Relaxed point defects in Sn2Ti3O8 (R-3m)

Each is one defect in a periodic cell, named by the atoms that it adds and removes. Nearby atoms may have rearranged, and its site needn't be the most stable one. Unless it was free, the lattice is the bulk crystal's, which may come from another functional.

O in place of one Ti atom (O49Sn12Ti17, charge -6), loosely relaxed in r2SCAN+rVV10:
78
Lattice="-2.9327 -8.4659 6.5519 -8.7981 1.6932 6.5519 -8.7981 -1.6932 -6.5519" pbc="T T T"
Sn -9.238 -1.895 -4.182
O -13.068 -1.05 -1.378
O -7.366 -0.949 -1.188
O -4.351 -0.924 -1.188
O -8.795 -3.34 -1.056
O -10.147 -0.857 -1.138
O -11.685 -3.469 -1.033
O -5.848 -3.466 -1.023
O -11.69 -8.511 -0.73
O -10.368 -6.102 -0.672
Ti -10.285 -2.576 -0.129
Ti -7.388 -2.624 -0.143
Ti -13.24 -2.335 -0.116
Ti -4.425 -2.572 -0.014
Ti -11.735 -5.098 0.079
Ti -13.159 -7.599 0.191
Ti -10.139 -8.035 0.392
O -16.225 -4.188 0.887
O -14.701 -1.816 0.887
O -11.709 -1.682 0.911
O -8.75 -1.67 0.926
O -2.924 -1.676 0.881
O -14.79 -6.809 0.98
O -4.372 -4.15 1.044
O -13.182 -4.143 0.991
O -5.833 -1.747 0.966
O -10.337 -4.094 1.104
O -7.245 -4.149 1.087
O -12.015 -6.642 1.238
O -8.768 -6.872 1.321
O -10.871 -8.907 1.909
Sn -14.704 -4.976 2.09
Sn -5.867 0.023 2.108
Sn -8.8 -4.989 2.249
Sn -11.257 -0.212 2.409
Sn -8.792 -8.536 4.086
Sn -14.621 -8.3 4.339
Sn -11.865 -3.423 4.286
Sn -5.73 -3.394 4.291
Sn -17.65 -4.464 4.469
O -7.44 0.712 5.127
O -8.803 -6.658 5.283
O -17.614 -6.33 5.311
O -10.244 -4.253 5.341
O -7.377 -4.244 5.34
O -8.867 -1.705 5.377
O -11.765 -1.643 5.412
O -5.868 -1.618 5.353
O -10.377 0.863 5.355
O -11.764 -6.762 5.473
O -5.853 -6.75 5.454
O -13.284 -4.35 5.535
O -4.305 -4.339 5.519
O -16.025 -4.381 5.77
O -14.709 -6.847 5.855
Ti -10.264 -5.899 6.324
Ti -7.273 -0.611 6.324
Ti -11.65 -8.493 6.436
Ti -5.931 -8.456 6.37
Ti -7.337 -5.912 6.377
Ti -8.736 -3.314 6.429
Ti -10.247 -0.827 6.375
Ti -14.713 -3.497 6.607
Ti -13.222 -5.945 6.734
Ti -16.262 -6.405 7.005
O -17.597 -7.618 7.195
O -10.228 -7.571 7.411
O -7.355 -7.564 7.414
O -8.804 -5.054 7.376
O -8.836 -0.017 7.399
O -11.609 -5.138 7.545
O -10.19 -2.481 7.466
O -12.893 -7.627 7.646
O -4.692 -7.622 7.617
O -14.396 -4.964 7.777
O -15.518 -7.239 8.526
Sn -11.643 -3.373 8.689
Sn -11.763 -6.544 10.846

O in place of one Ti atom (O49Sn12Ti17, charge -1, atomic moments summing to 0.8 μB), loosely relaxed in r2SCAN+rVV10:
78
Lattice="-2.9327 -8.4659 6.5519 -8.7981 1.6932 6.5519 -8.7981 -1.6932 -6.5519" pbc="T T T"
Sn -9.01 -1.635 -4.297
Sn -8.736 -5.036 -2.289
O -10.332 -5.916 -1.22
O -8.767 -3.294 -1.069
O -13.138 -0.97 -1.054
O -4.354 -0.885 -1.096
O -11.72 -3.372 -0.98
O -5.855 -3.381 -0.999
O -10.171 -0.885 -1.031
O -7.38 -0.875 -1.031
Ti -10.177 -7.57 -0.369
Ti -11.786 -5.068 -0.015
Ti -10.265 -2.58 0.01
Ti -7.322 -2.548 0.001
Ti -13.206 -2.39 0.04
Ti -8.788 -0.004 0.017
Ti -4.395 -2.606 0.061
O -15.545 -0.17 0.243
Ti -16.008 -2.496 0.385
O -10.464 -9.326 0.849
O -11.706 -6.83 0.848
O -8.855 -6.912 0.94
O -13.3 -9.246 0.955
O -14.645 -6.84 0.984
O -10.281 -4.261 0.991
O -7.277 -4.215 1.035
O -8.772 -1.701 1.013
O -2.95 -1.652 0.997
O -13.065 -4.316 1.068
O -4.458 -4.191 1.057
O -11.642 -1.788 1.104
O -5.848 -1.752 1.052
O -16.225 -4.248 1.173
O -17.643 -1.736 1.198
O -14.532 -2.126 1.375
Sn -8.8 -5.189 2.147
Sn -14.597 -5.123 2.211
Sn -5.829 0.015 2.206
Sn -11.654 -0.036 2.284
Sn -8.825 -8.458 4.325
Sn -14.658 -8.496 4.414
Sn -11.723 -3.38 4.357
Sn -5.922 -3.226 4.383
O -2.979 -6.686 5.29
O -17.544 -6.605 5.355
O -16.049 -4.232 5.437
O -4.373 -4.24 5.43
O -5.915 -6.77 5.478
O -14.622 -6.746 5.517
O -8.809 -6.68 5.49
O -13.234 -4.276 5.515
O -10.207 -4.249 5.536
O -7.413 -4.211 5.512
O -11.704 -1.618 5.529
O -10.328 0.812 5.5
O -11.715 -6.777 5.568
O -5.921 -1.542 5.641
O -7.401 0.831 5.646
O -8.775 -1.658 5.652
Ti -5.941 -8.465 6.469
Ti -7.328 -5.883 6.516
Ti -4.373 -5.92 6.452
Ti -14.757 -3.462 6.473
Ti -16.183 -6.195 6.619
Ti -13.207 -5.916 6.586
Ti -10.255 -5.925 6.577
Ti -8.822 -3.336 6.569
Ti -10.238 -0.825 6.555
O -14.67 -5.089 7.526
O -13.093 -7.587 7.628
O -10.296 -7.578 7.618
O -7.275 -7.564 7.566
O -11.721 -5.155 7.627
O -8.784 -5.084 7.559
O -10.219 -2.485 7.63
O -16.052 -7.53 7.78
Sn -11.752 -3.373 8.791
Sn -11.786 -6.808 10.819

O in place of one Ti atom (O49Sn12Ti17, charge -5, atomic moments summing to 0.9 μB), loosely relaxed in r2SCAN+rVV10:
78
Lattice="-2.9327 -8.4659 6.5519 -8.7981 1.6932 6.5519 -8.7981 -1.6932 -6.5519" pbc="T T T"
Sn -9.091 -1.873 -4.21
Sn -8.849 -5.815 -2.016
O -13.049 -1.068 -1.441
O -7.374 -0.971 -1.18
O -10.138 -0.898 -1.138
O -4.343 -0.923 -1.148
O -11.694 -3.488 -1.016
O -5.836 -3.477 -1.013
O -8.791 -3.439 -1.045
O -11.691 -8.491 -0.772
O -10.392 -6.041 -0.688
Ti -13.249 -2.322 -0.166
Ti -10.292 -2.592 -0.114
Ti -7.374 -2.641 -0.136
Ti -8.722 -0.048 -0.093
Ti -4.418 -2.563 -0.004
Ti -11.789 -5.077 0.139
Ti -13.169 -7.607 0.185
Ti -10.189 -7.896 0.315
O -14.693 -1.759 0.839
O -17.609 -1.715 0.847
O -16.222 -4.181 0.91
O -11.725 -1.695 0.888
O -8.752 -1.708 0.921
O -2.927 -1.692 0.918
O -14.763 -6.823 1.036
O -13.194 -4.15 1.044
O -5.846 -1.772 0.973
O -13.417 -9.323 1.08
O -7.228 -4.162 1.1
O -4.377 -4.17 1.07
O -10.356 -4.099 1.133
O -11.94 -6.707 1.22
O -8.768 -6.851 1.287
O -10.652 -8.95 1.832
Sn -14.733 -4.977 2.133
Sn -5.875 -0.011 2.138
Sn -8.796 -4.991 2.251
Sn -11.422 -0.168 2.345
Sn -8.789 -8.518 4.121
Sn -14.569 -8.336 4.299
Sn -11.834 -3.424 4.307
Sn -5.751 -3.425 4.313
O -7.466 0.67 5.07
O -17.611 -6.201 5.299
O -8.795 -6.674 5.354
O -10.239 -4.277 5.385
O -7.378 -4.269 5.394
O -8.876 -1.73 5.398
O -11.759 -1.649 5.437
O -5.863 -1.638 5.358
O -10.385 0.843 5.386
O -11.752 -6.784 5.491
O -5.858 -6.761 5.503
O -13.264 -4.34 5.55
O -4.324 -4.332 5.557
O -14.704 -6.817 5.767
O -16.001 -4.354 5.769
Ti -7.274 -0.614 6.308
Ti -5.917 -8.469 6.429
Ti -10.257 -5.913 6.37
Ti -7.336 -5.924 6.448
Ti -10.244 -0.843 6.399
Ti -8.733 -3.325 6.463
Ti -14.664 -3.481 6.646
Ti -13.205 -5.961 6.701
O -17.618 -7.56 6.793
Ti -16.222 -6.245 6.855
O -8.81 -5.066 7.429
O -10.256 -7.602 7.454
O -7.328 -7.579 7.485
O -10.188 -2.489 7.502
O -12.962 -7.648 7.625
O -11.637 -5.163 7.574
O -14.451 -5.029 7.743
O -15.742 -7.282 8.357
Sn -11.637 -3.384 8.717
Sn -11.81 -6.581 10.837

O in place of one Sn atom (O49Sn11Ti18, charge +2), loosely relaxed in r2SCAN+rVV10:
78
Lattice="-2.9327 -8.4659 6.5519 -8.7981 1.6932 6.5519 -8.7981 -1.6932 -6.5519" pbc="T T T"
O -8.328 -1.902 -4.682
Sn -8.749 -5.047 -2.348
O -10.344 -5.966 -1.192
O -8.799 -3.298 -1.206
O -10.209 -0.876 -1.179
O -7.392 -0.863 -1.173
O -11.754 -3.399 -1.092
O -5.877 -3.378 -1.084
O -13.294 -0.879 -1.082
O -4.335 -0.859 -1.053
O -11.706 -8.491 -0.814
O -16.136 -0.849 -0.799
Ti -10.259 -7.432 -0.131
Ti -11.845 -5.062 -0.061
Ti -10.262 -2.581 -0.112
Ti -7.375 -2.571 -0.107
Ti -16.012 -2.607 0.039
Ti -13.131 -2.523 -0.015
Ti -4.515 -2.458 -0.013
Ti -14.555 -0.064 0.03
Ti -13.194 -7.677 0.221
Ti -2.901 0.033 0.222
O -10.294 -4.192 0.912
O -7.309 -4.19 0.931
O -8.811 -1.689 0.861
O -8.833 -6.876 1.032
O -11.675 -6.692 1.002
O -13.12 -4.184 1.027
O -4.5 -4.198 0.97
O -14.517 -1.759 1.031
O -5.938 -1.753 0.989
O -3.016 -1.762 1.023
O -11.678 -1.748 0.958
O -14.693 -6.8 1.12
O -16.216 -4.158 1.142
O -13.419 -9.199 1.229
O -10.12 -9.677 1.578
O -17.165 -1.539 1.586
Sn -8.821 -5.058 2.151
Sn -11.665 0.004 2.181
Sn -5.996 0.009 2.213
Sn -14.648 -5.038 2.284
Sn -14.673 -8.462 4.211
Sn -11.716 -3.451 4.256
Sn -5.887 -3.451 4.335
Sn -8.758 -8.442 4.381
O -16.122 -4.296 5.446
O -13.28 -4.271 5.432
O -11.755 -1.626 5.427
O -14.713 -6.711 5.458
O -11.738 -6.727 5.469
O -8.785 -6.668 5.472
O -4.367 -4.303 5.531
O -10.2 -4.2 5.535
O -5.885 -1.626 5.51
O -17.682 -6.846 5.626
O -7.408 -4.228 5.582
O -5.852 -6.78 5.654
O -8.798 -1.59 5.694
O -10.256 0.82 5.746
Ti -11.772 -8.462 6.38
Ti -16.123 -5.922 6.502
Ti -13.211 -5.927 6.491
Ti -14.649 -3.377 6.475
Ti -10.453 -0.946 6.466
Ti -10.289 -5.924 6.562
Ti -7.318 -5.928 6.571
Ti -8.824 -3.39 6.61
O -13.141 -7.591 7.489
O -10.366 -7.58 7.51
O -14.683 -5.07 7.495
O -16.193 -7.576 7.619
O -7.357 -7.576 7.644
O -11.77 -5.146 7.552
O -8.84 -5.075 7.574
O -10.224 -2.448 7.663
Sn -11.813 -3.385 8.757
Sn -11.74 -6.79 11.045

O in place of one Sn atom (O49Sn11Ti18, charge +4), loosely relaxed in r2SCAN+rVV10:
78
Lattice="-2.9327 -8.4659 6.5519 -8.7981 1.6932 6.5519 -8.7981 -1.6932 -6.5519" pbc="T T T"
O -7.296 -1.303 -5.026
O -8.378 -1.976 -4.684
Sn -8.705 -5.113 -2.35
O -8.808 -3.332 -1.271
O -10.262 -0.871 -1.255
O -7.475 -0.921 -1.344
O -10.33 -5.965 -1.229
O -4.195 -0.946 -1.186
O -11.778 -3.391 -1.118
O -5.854 -3.434 -1.082
O -13.306 -0.857 -1.057
O -11.692 -8.498 -0.797
Ti -7.413 -2.626 -0.199
Ti -10.255 -7.399 -0.13
Ti -11.872 -5.056 -0.115
Ti -10.276 -2.61 -0.129
Ti -15.98 -2.619 -0.019
Ti -4.44 -2.585 -0.032
Ti -13.117 -2.507 -0.015
Ti -14.565 -0.067 0.06
Ti -13.182 -7.674 0.204
Ti -2.847 0.015 0.184
O -8.818 -1.693 0.776
O -5.92 -1.585 0.776
O -10.299 -4.194 0.86
O -7.312 -4.142 0.935
O -11.665 -1.752 0.934
O -11.685 -6.671 0.967
O -13.123 -4.186 0.999
O -4.505 -4.176 1.015
O -14.542 -1.779 1.024
O -2.998 -1.753 1.022
O -14.697 -6.793 1.099
O -8.849 -6.846 1.06
O -16.187 -4.165 1.133
O -13.458 -9.185 1.234
O -17.243 -1.58 1.537
Sn -8.853 -5.025 2.181
Sn -11.629 -0.021 2.227
Sn -14.609 -5.032 2.282
Sn -6.018 0.025 2.289
Sn -14.756 -8.404 4.199
Sn -11.746 -3.438 4.272
Sn -5.863 -3.412 4.273
O -8.762 -6.496 5.303
O -14.73 -6.717 5.531
O -11.769 -6.694 5.458
O -16.119 -4.307 5.508
O -13.27 -4.267 5.49
O -4.374 -4.309 5.485
O -10.214 -4.157 5.539
O -7.396 -4.167 5.544
O -11.713 -1.643 5.479
O -5.869 -1.614 5.466
O -5.822 -6.761 5.642
Sn -8.78 -8.414 5.728
O -17.677 -6.847 5.693
O -8.798 -1.598 5.714
O -7.328 0.831 5.732
O -10.204 0.821 5.771
Ti -11.872 -8.489 6.266
Ti -13.234 -5.948 6.499
Ti -10.33 -5.795 6.48
Ti -7.267 -5.785 6.465
Ti -14.694 -3.411 6.489
Ti -10.409 -0.93 6.53
Ti -16.144 -5.954 6.644
Ti -8.806 -3.34 6.705
O -10.18 -7.67 7.263
O -7.495 -7.668 7.415
O -13.087 -7.625 7.487
O -14.674 -5.074 7.542
O -8.819 -5.067 7.533
O -11.733 -5.182 7.585
O -16.205 -7.595 7.692
O -10.2 -2.447 7.72
Sn -11.825 -3.421 8.81
Sn -11.72 -6.775 11.045

O in place of one Sn atom (O49Sn11Ti18, charge -2), loosely relaxed in r2SCAN+rVV10:
78
Lattice="-2.9327 -8.4659 6.5519 -8.7981 1.6932 6.5519 -8.7981 -1.6932 -6.5519" pbc="T T T"
O -9.707 -3.332 -4.468
Sn -8.806 -5.133 -2.322
O -8.785 -3.314 -1.186
O -10.193 -0.874 -1.192
O -7.37 -0.859 -1.181
O -10.338 -5.962 -1.099
O -11.725 -3.378 -1.106
O -5.835 -3.371 -1.082
O -13.261 -0.882 -1.097
O -4.305 -0.855 -1.026
Ti -11.761 -5.102 -0.136
Ti -10.203 -2.593 -0.135
Ti -7.288 -2.492 -0.123
Ti -4.356 -2.506 -0.07
Ti -16.048 -2.589 0.022
Ti -13.115 -2.466 -0.036
Ti -10.259 -7.648 0.084
Ti -13.186 -7.681 0.16
Ti -2.931 0.041 0.252
O -10.297 -4.159 0.943
O -7.285 -4.176 0.935
O -8.79 -1.67 0.864
O -8.751 -6.795 1.001
O -11.711 -6.703 1.014
O -13.086 -4.158 0.986
O -4.499 -4.22 1.033
O -5.94 -1.753 0.984
O -14.565 -1.703 1.008
O -11.664 -1.733 0.955
O -10.066 -9.189 1.074
O -14.691 -6.779 1.062
O -16.142 -4.253 1.062
O -13.409 -9.144 1.204
O -3.161 -1.67 1.155
O -17.317 -1.824 1.316
Sn -8.798 -5.024 2.134
Sn -11.654 0.028 2.129
Sn -14.566 -5.017 2.219
Sn -5.986 -0.025 2.199
Sn -14.711 -8.485 4.226
Sn -8.698 -8.431 4.286
Sn -5.885 -3.407 4.332
Sn -11.653 -3.243 4.373
O -14.653 -6.677 5.4
O -11.707 -6.736 5.437
O -16.036 -4.276 5.445
O -13.225 -4.225 5.43
O -17.597 -6.767 5.523
O -8.779 -6.67 5.478
O -7.422 -4.253 5.511
O -4.364 -4.268 5.484
O -10.186 -4.222 5.511
O -5.89 -1.626 5.499
O -5.878 -6.788 5.631
O -2.957 -6.734 5.61
O -7.287 0.804 5.593
O -11.652 -1.577 5.664
O -8.825 -1.64 5.701
O -10.276 0.818 5.859
Ti -11.764 -8.457 6.37
Ti -16.126 -5.916 6.445
Ti -13.185 -5.888 6.42
Ti -10.239 -5.931 6.533
Ti -14.656 -3.36 6.52
Ti -17.638 -8.433 6.646
Ti -7.32 -5.896 6.562
Ti -8.813 -3.355 6.581
Ti -10.216 -0.762 6.989
O -16.117 -7.566 7.545
O -13.119 -7.577 7.453
O -10.357 -7.588 7.505
O -11.742 -5.163 7.538
O -14.626 -5.073 7.476
O -8.83 -5.091 7.565
O -7.37 -7.538 7.665
O -10.19 -2.566 7.738
Sn -11.821 -3.464 8.782
Sn -11.819 -6.836 11.069

O in place of one Sn atom (O49Sn11Ti18, charge -4), loosely relaxed in r2SCAN+rVV10:
78
Lattice="-2.9327 -8.4659 6.5519 -8.7981 1.6932 6.5519 -8.7981 -1.6932 -6.5519" pbc="T T T"
Sn -6.403 -1.417 -2.998
Sn -8.443 -4.641 -2.574
O -13.259 -0.864 -1.155
O -10.217 -0.878 -1.151
O -11.72 -3.38 -1.082
O -7.463 -0.998 -1.104
O -10.403 -6.028 -0.98
O -8.794 -3.3 -0.955
O -4.317 -0.918 -0.936
O -5.857 -3.338 -0.833
Ti -11.726 -5.122 -0.141
Ti -13.242 -2.534 -0.123
Ti -10.293 -2.566 -0.021
Ti -16.2 -2.43 0.037
Ti -4.394 -2.414 0.049
Ti -10.313 -7.62 0.091
Ti -5.794 -5.026 0.117
Ti -13.245 -7.659 0.235
Ti -7.371 -2.527 0.177
O -14.621 -1.659 0.915
O -8.771 -6.811 1.048
O -16.2 -4.169 1.008
O -10.371 -4.154 1.049
O -13.167 -4.126 0.979
O -11.746 -1.723 0.96
O -8.851 -1.615 1.011
O -10.039 -9.239 1.1
O -14.73 -6.763 1.052
O -11.758 -6.722 1.09
O -17.596 -1.829 1.068
O -2.94 -1.663 1.137
O -13.433 -9.201 1.155
O -7.296 -4.188 1.156
O -4.461 -4.224 1.194
O -5.932 -1.698 1.168
Sn -11.719 0.023 2.121
Sn -8.884 -5.095 2.233
Sn -14.641 -4.984 2.167
Sn -5.982 0.148 2.184
O -15.879 -1.574 3.381
Sn -14.687 -8.426 4.263
Sn -5.856 -3.38 4.327
Sn -11.794 -3.252 4.368
O -11.787 -6.743 5.428
O -14.691 -6.62 5.415
O -8.816 -6.557 5.406
O -10.245 -4.187 5.443
O -5.9 -1.589 5.426
O -17.622 -6.716 5.503
O -4.368 -4.26 5.504
O -13.277 -4.187 5.532
O -7.424 -4.213 5.464
O -16.025 -4.146 5.492
O -7.317 0.865 5.508
O -5.865 -6.748 5.577
O -11.772 -1.597 5.619
O -8.848 -1.646 5.551
O -10.357 0.843 5.6
O -2.974 -6.727 5.651
Ti -11.713 -8.468 6.342
Ti -10.244 -5.913 6.363
Ti -7.403 -5.926 6.423
Ti -16.167 -5.783 6.376
Ti -8.811 -3.332 6.53
Ti -17.588 -8.382 6.561
Ti -5.894 -8.418 6.626
Ti -13.211 -5.912 6.561
Ti -10.257 -0.778 6.72
O -10.364 -7.554 7.44
O -16.134 -7.555 7.5
O -13.148 -7.574 7.489
O -14.674 -5.088 7.549
O -11.757 -5.148 7.538
O -8.861 -5.05 7.488
O -7.371 -7.512 7.576
O -10.202 -2.516 7.639
Sn -11.684 -3.458 8.802
Sn -11.806 -6.715 10.981

O in place of one Sn atom (O49Sn11Ti18, charge +1, atomic moments summing to 0.9 μB), loosely relaxed in r2SCAN+rVV10:
78
Lattice="-2.9327 -8.4659 6.5519 -8.7981 1.6932 6.5519 -8.7981 -1.6932 -6.5519" pbc="T T T"
O -8.306 -1.902 -4.841
Sn -8.764 -5.067 -2.32
O -8.781 -3.301 -1.15
O -13.247 -0.903 -1.198
O -10.346 -5.999 -1.128
O -11.713 -3.428 -1.098
O -10.18 -0.88 -1.146
O -7.374 -0.867 -1.071
O -5.869 -3.365 -1.019
O -4.338 -0.851 -0.946
Ti -10.279 -7.491 -0.087
Ti -10.239 -2.583 -0.086
Ti -13.123 -2.537 -0.087
Ti -14.549 -0.068 -0.142
Ti -11.82 -5.086 -0.05
Ti -7.37 -2.559 -0.044
Ti -4.505 -2.444 0.048
Ti -13.21 -7.671 0.25
Ti -2.913 0.031 0.273
O -10.308 -4.195 0.947
O -11.712 -1.757 0.927
O -14.551 -1.741 0.894
O -8.823 -1.7 0.936
O -8.831 -6.902 1.039
O -11.683 -6.706 1.04
O -13.131 -4.166 0.988
O -7.309 -4.207 0.982
O -4.49 -4.21 1.027
O -14.691 -6.766 1.137
O -16.197 -4.111 1.056
O -5.933 -1.771 1.077
O -2.983 -1.76 1.082
O -10.156 -9.634 1.271
O -13.423 -9.181 1.262
O -17.199 -1.508 1.34
Sn -8.833 -5.087 2.173
Sn -11.737 -0.011 2.159
Sn -14.668 -4.974 2.257
Sn -5.995 0.014 2.281
Sn -14.581 -8.427 4.195
Sn -5.878 -3.536 4.307
Sn -11.734 -3.441 4.315
Sn -8.738 -8.431 4.357
O -5.864 -1.664 5.403
O -14.692 -6.692 5.462
O -11.73 -6.741 5.52
O -16.109 -4.284 5.479
O -13.284 -4.269 5.477
O -4.357 -4.316 5.541
O -11.761 -1.609 5.478
O -7.294 0.812 5.515
O -17.676 -6.808 5.558
O -8.795 -6.661 5.563
O -10.212 -4.212 5.556
O -7.414 -4.249 5.58
O -8.831 -1.603 5.629
O -5.872 -6.778 5.695
O -2.94 -6.794 5.73
O -10.277 0.837 5.759
Ti -11.744 -8.475 6.44
Ti -7.21 -0.901 6.422
Ti -16.131 -5.913 6.493
Ti -13.21 -5.94 6.538
Ti -14.642 -3.371 6.532
Ti -10.434 -0.923 6.489
Ti -10.282 -5.919 6.6
Ti -7.339 -5.926 6.61
Ti -8.82 -3.377 6.613
O -16.213 -7.623 7.526
O -13.164 -7.598 7.524
O -14.694 -5.088 7.524
O -10.379 -7.569 7.583
O -11.777 -5.142 7.596
O -8.841 -5.034 7.615
O -7.35 -7.559 7.717
O -10.198 -2.438 7.667
Sn -11.78 -3.377 8.784
Sn -11.825 -6.754 10.985

O in place of one Sn atom (O49Sn11Ti18, charge +3, atomic moments summing to 0.9 μB), loosely relaxed in r2SCAN+rVV10:
78
Lattice="-2.9327 -8.4659 6.5519 -8.7981 1.6932 6.5519 -8.7981 -1.6932 -6.5519" pbc="T T T"
O -8.358 -1.953 -4.838
Sn -8.805 -5.161 -2.281
O -7.502 -0.949 -1.28
O -10.252 -0.899 -1.16
O -4.219 -0.948 -1.198
O -8.829 -3.369 -1.139
O -13.246 -0.891 -1.115
O -10.339 -6.017 -1.011
O -11.731 -3.446 -1.033
O -5.87 -3.434 -1.048
O -11.723 -8.489 -0.76
Ti -7.423 -2.642 -0.142
Ti -14.548 -0.07 -0.067
Ti -10.281 -7.497 0.039
Ti -11.838 -5.094 0.016
Ti -10.274 -2.629 0.004
Ti -4.43 -2.588 -0.027
Ti -13.124 -2.543 -0.016
Ti -2.849 0.018 0.126
Ti -13.204 -7.676 0.247
O -5.893 -1.587 0.822
O -14.582 -1.756 0.934
O -8.807 -1.694 0.879
O -13.156 -4.174 1.047
O -10.313 -4.195 1.029
O -4.463 -4.171 1.016
O -16.199 -4.132 1.019
O -7.276 -4.149 1.014
O -11.702 -1.761 0.988
O -2.96 -1.749 0.982
O -14.749 -6.78 1.094
O -11.726 -6.717 1.104
O -13.513 -9.203 1.242
O -8.823 -6.907 1.171
O -10.211 -9.684 1.316
O -17.263 -1.552 1.269
Sn -11.694 -0.006 2.248
Sn -8.795 -5.059 2.279
Sn -14.709 -4.998 2.273
Sn -5.974 0.048 2.31
Sn -14.667 -8.414 4.219
Sn -11.799 -3.435 4.234
Sn -5.761 -3.447 4.262
O -8.784 -6.513 5.29
O -11.724 -1.618 5.434
O -5.823 -1.63 5.41
O -14.71 -6.709 5.542
O -11.782 -6.722 5.488
O -13.285 -4.268 5.507
O -10.228 -4.176 5.464
O -7.378 -4.18 5.462
O -7.253 0.828 5.51
O -5.815 -6.74 5.618
O -16.128 -4.302 5.57
O -4.344 -4.311 5.57
O -8.803 -1.586 5.58
O -17.674 -6.799 5.671
O -10.232 0.855 5.664
Sn -8.8 -8.427 5.773
Ti -11.877 -8.497 6.363
Ti -7.272 -5.773 6.429
Ti -10.384 -0.889 6.442
Ti -7.199 -0.874 6.396
Ti -13.243 -5.949 6.52
Ti -10.333 -5.778 6.454
Ti -14.7 -3.418 6.521
Ti -8.8 -3.311 6.6
Ti -16.155 -5.944 6.66
O -10.177 -7.659 7.303
O -7.497 -7.657 7.395
O -13.094 -7.607 7.55
O -8.819 -5.019 7.479
O -16.206 -7.632 7.635
O -14.669 -5.082 7.58
O -11.712 -5.149 7.576
O -10.191 -2.435 7.604
Sn -11.748 -3.376 8.776
Sn -11.735 -6.681 10.956

O in place of one Sn atom (O49Sn11Ti18, charge -1, atomic moments summing to 0.8 μB), loosely relaxed in r2SCAN+rVV10:
78
Lattice="-2.9327 -8.4659 6.5519 -8.7981 1.6932 6.5519 -8.7981 -1.6932 -6.5519" pbc="T T T"
O -9.504 -3.665 -4.14
Sn -8.819 -5.069 -2.293
O -10.352 -5.943 -1.234
O -11.726 -3.363 -1.151
O -8.766 -3.301 -1.248
O -10.179 -0.874 -1.235
O -7.342 -0.85 -1.183
O -5.793 -3.337 -1.083
O -13.292 -0.888 -1.141
O -4.301 -0.847 -0.963
Ti -11.787 -5.086 -0.172
Ti -10.208 -2.589 -0.17
Ti -7.27 -2.481 -0.124
Ti -13.103 -2.445 -0.083
Ti -10.254 -7.656 0.004
Ti -16.021 -2.626 0.021
Ti -4.356 -2.494 -0.028
Ti -13.179 -7.682 0.185
Ti -2.919 0.054 0.28
O -8.793 -1.678 0.822
O -8.742 -6.769 0.879
O -13.07 -4.153 0.943
O -10.279 -4.169 0.873
O -7.297 -4.19 0.873
O -11.654 -1.725 0.907
O -11.672 -6.68 0.958
O -4.531 -4.234 1.041
O -5.942 -1.766 1.015
O -14.552 -1.701 0.996
O -10.051 -9.149 1.051
O -14.663 -6.77 1.117
O -13.376 -9.154 1.234
O -16.18 -4.164 1.187
O -3.097 -1.672 1.22
O -17.432 -1.652 1.317
Sn -8.797 -5.052 2.086
Sn -11.659 0.052 2.086
Sn -14.524 -4.979 2.239
Sn -6.015 -0.019 2.225
Sn -14.708 -8.503 4.18
Sn -8.657 -8.402 4.314
Sn -5.93 -3.457 4.35
Sn -11.604 -3.205 4.391
O -14.648 -6.668 5.318
O -16.039 -4.254 5.31
O -11.682 -6.729 5.412
O -13.206 -4.203 5.397
O -17.609 -6.791 5.458
O -8.755 -6.651 5.524
O -4.378 -4.287 5.478
O -5.906 -1.651 5.492
O -2.978 -6.747 5.598
O -10.17 -4.208 5.554
O -7.416 -4.222 5.626
O -5.884 -6.784 5.681
O -11.637 -1.575 5.738
O -7.353 0.776 5.667
O -8.854 -1.636 5.794
O -10.307 0.791 5.898
Ti -11.765 -8.456 6.326
Ti -16.131 -5.925 6.346
Ti -13.184 -5.892 6.36
Ti -14.637 -3.353 6.481
Ti -17.649 -8.438 6.641
Ti -10.246 -5.946 6.56
Ti -7.319 -5.893 6.643
Ti -8.845 -3.362 6.65
Ti -10.249 -0.787 7.089
O -13.133 -7.572 7.398
O -14.652 -5.073 7.389
O -10.372 -7.596 7.508
O -16.116 -7.548 7.474
O -11.772 -5.177 7.52
O -8.847 -5.097 7.621
O -7.363 -7.54 7.728
O -10.229 -2.595 7.804
Sn -11.888 -3.523 8.805
Sn -11.864 -6.882 11.098
